Relaxed surfaces of SnCdO4H2 (Cm)

Miller indices refer to the conventional cell with roughly a = 13.2 Å, b = 3.2 Å, c = 4.1 Å, beta = 90.5°. A slab's termination, or an adsorbate's site, needn't be the most stable one. Unless it was free, the lattice is the bulk crystal's, which may come from another functional.

A (100) slab (2 Cd, 4 H, 8 O and 2 Sn atoms), relaxed in r2SCAN with the first 6 atoms held:
16
Lattice="3.2638 0 0 0 4.0455 0 0 0 27.4915" pbc="T T F"
Cd 0 2.218 11.47
O 1.632 2.151 12.978
H 1.632 2.952 13.539
H 1.632 1.11 13.953
O 1.632 0.322 14.658
Sn 0 0.347 16.021
H 0 1.125 7.396
O 0 0.243 7.794
Sn 1.632 0.195 9.221
O 1.632 2.227 9.387
O 0 0.197 10.521
O 0 2.371 16.214
O 1.632 0.346 17.321
Cd 1.632 2.366 18.272
O 0 2.256 19.691
H 0 3.003 20.298

A (201) slab (6 Cd, 12 H, 24 O and 6 Sn atoms), relaxed in r2SCAN with the first 18 atoms held:
48
Lattice="6.5276 0 0 1.6319 7.8043 0 0 0 24.8971" pbc="T T F"
H 1.632 7.507 10.696
H 4.896 7.507 10.696
O 3.264 4.819 11.574
O 6.528 4.819 11.574
Cd 1.632 3.148 12.533
Cd 4.896 3.148 12.533
O 1.632 7.243 12.482
O 4.896 7.243 12.482
H 3.264 0.444 12.812
H 6.528 0.444 12.812
O 3.264 1.808 13.228
O 6.528 1.808 13.228
Sn 3.264 6.075 13.183
Sn 6.528 6.075 13.183
O 1.632 4.925 13.844
O 4.896 4.925 13.844
H 3.264 1.722 14.201
H 6.528 1.722 14.201
H 1.632 4.866 7.919
O 3.257 2.647 8.181
O 6.528 2.482 8.253
Cd 4.825 1.211 8.821
Cd 1.698 1.227 8.862
O 1.609 5.071 8.866
O 4.919 5.087 9.015
H 4.926 6.067 9.303
H 1.618 6.63 9.384
Sn 3.299 3.919 9.72
Sn 6.495 3.868 9.72
O 1.629 7.566 9.712
O 4.893 7.596 9.704
O 4.885 2.776 10.449
O 1.641 2.855 10.433
O 3.279 6.822 15.093
O 6.512 6.884 15.055
O 3.265 1.663 16.017
O 6.533 1.596 16.053
Cd 1.604 5.276 16.105
Cd 4.914 5.321 16.1
H 3.266 2.643 16.378
Sn 1.591 0.364 16.548
Sn 4.941 0.368 16.55
H 6.501 3.306 16.687
O 3.272 4.017 16.88
O 6.507 4.218 17.031
O 4.896 7.34 17.428
O 1.636 7.209 17.462
H 3.271 4.033 17.843
